Relaxed structures from a DFT study of Li on Zn's site in ZnO (P63mc)

They can include metastable forms and reference structures, such as a clean host or a free molecule. Learned potentials proposed many of the starting structures, and made any amorphous part.

A periodic cell (LiO70Zn69, net moment 1 μB), relaxed in HSE06:
140
Lattice="0 11.2078 -5.2115 8.0885 -8.4059 -5.2115 -8.0885 -8.4059 -5.2115" pbc="T T T"
O -0.001 -9.341 -13.651
O -0.004 -3.736 -13.655
Zn 0.003 -7.468 -13.037
Zn -1.622 -4.671 -13.032
Zn 1.623 -4.674 -13.043
Zn -3.249 -1.871 -13.033
Zn 0 -1.873 -13.044
Zn 3.24 -1.874 -13.038
O -3.239 -7.466 -11.063
O -0.004 -7.466 -11.053
O 3.235 -7.473 -11.056
O -1.623 -4.666 -11.052
O 1.616 -4.665 -11.058
O -3.244 -1.876 -11.051
O -0.004 -1.863 -11.055
O 3.233 -1.864 -11.054
O -1.44 0.831 -11.124
O 1.611 0.934 -11.057
O 4.85 0.935 -11.054
O -0.002 -13.078 -11.047
O -1.62 -10.273 -11.045
O 1.617 -10.275 -11.045
O -4.846 0.936 -11.043
Zn 0.002 -14.951 -10.427
Zn -1.622 -12.149 -10.44
Zn 1.62 -12.146 -10.427
Zn 0.003 -9.333 -10.441
Zn -1.625 -6.538 -10.424
Zn 1.622 -6.537 -10.437
Zn -3.249 -3.748 -10.419
Zn 0.001 -3.75 -10.426
Zn 3.242 -3.739 -10.438
Zn -1.634 -1.027 -10.384
Zn -4.852 -0.896 -10.419
Zn 1.624 -0.938 -10.425
Zn 4.858 -0.934 -10.429
Zn -6.449 1.855 -10.433
Zn 0.073 1.929 -10.386
Zn 3.245 1.874 -10.429
Zn 6.474 1.869 -10.429
Li -3.486 2.013 -10.32
O -3.239 -9.337 -8.464
O 1.615 -6.534 -8.453
O 4.853 -6.537 -8.453
O 3.233 -3.735 -8.456
O 1.612 -0.933 -8.451
O -3.229 1.865 -8.455
O 3.228 1.868 -8.453
O -1.622 -12.142 -8.447
O 1.615 -12.141 -8.442
O -0.002 -9.336 -8.447
O 3.235 -9.337 -8.445
O -4.851 -6.542 -8.444
O -1.624 -6.541 -8.449
O -6.469 -3.739 -8.437
O -3.235 -3.738 -8.442
O -0.005 -3.733 -8.45
O 6.47 -3.735 -8.442
O -4.853 -0.941 -8.436
O -1.618 -0.938 -8.438
O 4.851 -0.933 -8.448
O -6.47 1.866 -8.445
O 0.003 1.872 -8.439
O 6.468 1.869 -8.448
O -4.851 4.67 -8.445
O -1.611 4.675 -8.439
O 1.618 4.675 -8.445
O 4.849 4.67 -8.448
Zn -1.639 -10.262 -7.92
Zn -4.849 -10.266 -7.772
Zn 1.621 -10.272 -7.834
Zn 4.857 -10.272 -7.824
Zn -3.239 -7.478 -7.774
Zn -0.004 -7.459 -7.825
Zn 3.235 -7.466 -7.827
Zn -4.852 -4.677 -7.812
Zn -1.62 -4.677 -7.812
Zn 1.617 -4.666 -7.825
Zn 4.849 -4.671 -7.827
Zn -6.469 -1.868 -7.818
Zn -3.244 -1.872 -7.806
Zn 0.003 -1.87 -7.806
Zn 3.233 -1.87 -7.829
Zn 6.469 -1.867 -7.82
Zn -4.826 0.944 -7.842
Zn 1.618 0.93 -7.807
Zn 4.851 0.937 -7.828
Zn -1.646 0.951 -7.831
Zn -3.229 3.709 -7.843
Zn -0.001 3.748 -7.806
Zn 3.23 3.735 -7.819
Zn -1.615 6.538 -7.817
Zn 1.623 6.546 -7.809
O 3.231 -1.866 -5.852
O -6.472 -7.472 -5.834
O -3.233 -7.479 -5.833
O 0.003 -7.46 -5.843
O 3.228 -7.47 -5.844
O 6.466 -7.469 -5.84
O -4.854 -4.67 -5.834
O -1.613 -4.674 -5.836
O 1.619 -4.66 -5.846
O 4.846 -4.67 -5.844
O -3.233 -1.871 -5.83
O 0.002 -1.87 -5.834
O -1.612 0.931 -5.843
O 1.618 0.931 -5.836
O -3.232 3.739 -5.846
O 0.003 3.735 -5.831
O 3.229 3.73 -5.841
O -1.614 6.54 -5.835
O 1.624 6.536 -5.832
O -0.002 9.341 -5.836
Zn -4.832 -6.553 -5.221
Zn -1.65 -6.557 -5.21
Zn 1.62 -6.518 -5.211
Zn 4.849 -6.537 -5.217
Zn -3.231 -3.744 -5.211
Zn -0.003 -3.739 -5.206
Zn 3.234 -3.726 -5.21
Zn -4.851 -0.93 -5.219
Zn -1.615 -0.932 -5.211
Zn 1.619 -0.937 -5.203
Zn 4.84 -0.925 -5.232
Zn -3.233 1.868 -5.229
Zn -0.001 1.865 -5.211
Zn 3.234 1.864 -5.205
Zn -1.619 4.67 -5.214
Zn 1.62 4.674 -5.205
Zn 0.007 7.474 -5.211
O -3.234 -3.734 -3.231
O 0.004 -3.733 -3.228
O 3.237 -3.728 -3.236
O -1.614 -0.933 -3.231
O 1.624 -0.933 -3.231
O 0.001 1.867 -3.231
Zn 0.007 -1.865 -2.603
Zn -1.619 0.936 -2.61
Zn 1.62 0.933 -2.6
Zn 0 3.734 -2.608

A periodic cell (LiO70Zn69, charge -1), relaxed in HSE06:
140
Lattice="0 11.2078 -5.2115 8.0885 -8.4059 -5.2115 -8.0885 -8.4059 -5.2115" pbc="T T T"
O 0 -9.341 -13.661
O -0.007 -3.729 -13.654
Zn 0.002 -7.471 -13.035
Zn -1.62 -4.668 -13.027
Zn 1.616 -4.669 -13.036
Zn -3.236 -1.86 -13.021
Zn -0.013 -1.858 -13.021
Zn 3.231 -1.868 -13.035
O -0.007 -13.074 -11.053
O -1.62 -10.275 -11.068
O -3.236 -7.474 -11.065
O -0.007 -7.476 -11.054
O 3.228 -7.477 -11.058
O 1.61 -4.67 -11.05
O 3.23 -1.86 -11.051
O 4.853 0.942 -11.055
O 1.611 -10.278 -11.049
O -1.622 -4.676 -11.049
O -3.236 -1.88 -11.046
O -0.009 -1.871 -11.045
O -4.855 0.932 -11.045
O -1.616 0.932 -11.045
O 1.615 0.943 -11.049
Zn 0.001 -14.943 -10.423
Zn -1.622 -12.135 -10.422
Zn 1.615 -12.148 -10.421
Zn -0.008 -9.344 -10.421
Zn -1.624 -6.545 -10.417
Zn 1.616 -6.543 -10.435
Zn -3.236 -3.735 -10.414
Zn -0.008 -3.734 -10.421
Zn 3.235 -3.736 -10.442
Zn -4.836 -0.892 -10.426
Zn -1.635 -0.892 -10.426
Zn 1.603 -0.926 -10.432
Zn 4.853 -0.929 -10.437
Zn -6.426 1.862 -10.429
Li -3.235 1.867 -10.415
Zn -0.046 1.862 -10.429
Zn 3.229 1.874 -10.431
Zn 6.477 1.874 -10.431
O -3.236 -9.34 -8.47
O 1.614 -6.54 -8.451
O 4.853 -6.539 -8.464
O 3.234 -3.738 -8.456
O 6.472 -3.738 -8.456
O 4.853 -0.933 -8.456
O -1.624 -12.135 -8.45
O 1.61 -12.137 -8.44
O -0.01 -9.339 -8.449
O 3.231 -9.341 -8.448
O -4.849 -6.544 -8.445
O -1.622 -6.544 -8.445
O -6.468 -3.742 -8.44
O -3.236 -3.744 -8.434
O -0.003 -3.742 -8.44
O -4.856 -0.943 -8.437
O -1.616 -0.943 -8.437
O 1.617 -0.935 -8.45
O -6.48 1.871 -8.44
O -3.236 1.868 -8.434
O 0.009 1.871 -8.44
O 3.237 1.871 -8.45
O 6.469 1.871 -8.45
O -4.861 4.678 -8.438
O -1.611 4.678 -8.438
O 1.624 4.677 -8.442
O 4.853 4.674 -8.447
Zn -4.826 0.95 -7.856
Zn -1.645 0.95 -7.856
Zn -3.236 3.705 -7.859
Zn -4.832 -10.262 -7.767
Zn -1.64 -10.262 -7.767
Zn 1.604 -10.267 -7.815
Zn 4.853 -10.269 -7.826
Zn -3.236 -7.497 -7.765
Zn -0.007 -7.475 -7.813
Zn 3.235 -7.47 -7.83
Zn -4.852 -4.684 -7.806
Zn -1.62 -4.684 -7.806
Zn 1.618 -4.673 -7.822
Zn 4.853 -4.673 -7.833
Zn -6.469 -1.869 -7.82
Zn -3.236 -1.868 -7.819
Zn -0.003 -1.869 -7.82
Zn 3.234 -1.87 -7.832
Zn 6.471 -1.87 -7.832
Zn 1.615 0.935 -7.824
Zn 4.853 0.935 -7.828
Zn 0.001 3.737 -7.824
Zn 3.237 3.738 -7.815
Zn -1.614 6.538 -7.823
Zn 1.63 6.547 -7.81
O 4.853 -4.667 -5.852
O 3.237 -1.869 -5.857
O -6.481 -7.466 -5.837
O -3.236 -7.47 -5.831
O 0.01 -7.466 -5.837
O 3.238 -7.465 -5.847
O 6.467 -7.465 -5.847
O -4.86 -4.674 -5.829
O -1.611 -4.674 -5.829
O 1.624 -4.668 -5.842
O -3.236 -1.875 -5.833
O 0.007 -1.873 -5.838
O -1.611 0.929 -5.846
O 1.624 0.93 -5.843
O -3.236 3.744 -5.849
O 0.007 3.736 -5.839
O 3.239 3.729 -5.837
O -1.613 6.545 -5.839
O 1.627 6.534 -5.833
O 0.002 9.349 -5.837
Zn -4.826 -6.574 -5.216
Zn -1.646 -6.574 -5.216
Zn 1.616 -6.537 -5.211
Zn 4.853 -6.531 -5.215
Zn -3.236 -3.75 -5.214
Zn 0.002 -3.742 -5.209
Zn 3.239 -3.729 -5.21
Zn -4.857 -0.934 -5.223
Zn -1.615 -0.934 -5.223
Zn 1.625 -0.938 -5.21
Zn 4.853 -0.935 -5.217
Zn -3.236 1.867 -5.248
Zn 0.001 1.863 -5.224
Zn 3.241 1.861 -5.205
Zn -1.618 4.669 -5.23
Zn 1.625 4.672 -5.21
Zn 0.014 7.48 -5.22
O -3.236 -3.733 -3.23
O 0.007 -3.732 -3.228
O 3.241 -3.729 -3.238
O -1.614 -0.935 -3.237
O 1.627 -0.933 -3.238
O 0.003 1.866 -3.239
Zn 0.013 -1.861 -2.603
Zn -1.618 0.936 -2.619
Zn 1.624 0.931 -2.602
Zn -0.001 3.733 -2.611
